Relaxed structures: K2PbCuCl6

Hydrostatic pressure was applied to K2PbCuCl6. The atoms and the lattice relaxed at each pressure.

K2PbCuCl6 (Fm-3m), at 0.5 GPa, relaxed in r2SCAN (VASP):
{"group": "Fm-3m", "cell": {"a": 10.275}, "sites": [["Cl", "24e", 0, 0, 0.2345], ["Cu", "4a", 0, 0, 0], ["K", "8c", 0.25, 0.25, 0.25], ["Pb", "4b", 0, 0, 0.5]]}

K2PbCuCl6 (Fm-3m), at 0.5 GPa, relaxed in PBEsol (VASP):
{"group": "Fm-3m", "cell": {"a": 10.183}, "sites": [["Cl", "24e", 0, 0, 0.234], ["Cu", "4a", 0, 0, 0], ["K", "8c", 0.25, 0.25, 0.25], ["Pb", "4b", 0, 0, 0.5]]}

K2PbCuCl6 (Fm-3m), at 1 GPa, relaxed in r2SCAN (VASP):
{"group": "Fm-3m", "cell": {"a": 10.228}, "sites": [["Cl", "24e", 0, 0, 0.2346], ["Cu", "4a", 0, 0, 0], ["K", "8c", 0.25, 0.25, 0.25], ["Pb", "4b", 0, 0, 0.5]]}

K2PbCuCl6 (Fm-3m), at 1 GPa, relaxed in PBEsol (VASP):
{"group": "Fm-3m", "cell": {"a": 10.139}, "sites": [["Cl", "24e", 0, 0, 0.2341], ["Cu", "4a", 0, 0, 0], ["K", "8c", 0.25, 0.25, 0.25], ["Pb", "4b", 0, 0, 0.5]]}

K2PbCuCl6 (Fm-3m), at 1.5 GPa, relaxed in r2SCAN (VASP):
{"group": "Fm-3m", "cell": {"a": 10.184}, "sites": [["Cl", "24e", 0, 0, 0.2346], ["Cu", "4a", 0, 0, 0], ["K", "8c", 0.25, 0.25, 0.25], ["Pb", "4b", 0, 0, 0.5]]}

K2PbCuCl6 (Fm-3m), at 1.5 GPa, relaxed in PBEsol (VASP):
{"group": "Fm-3m", "cell": {"a": 10.096}, "sites": [["Cl", "24e", 0, 0, 0.2341], ["Cu", "4a", 0, 0, 0], ["K", "8c", 0.25, 0.25, 0.25], ["Pb", "4b", 0, 0, 0.5]]}
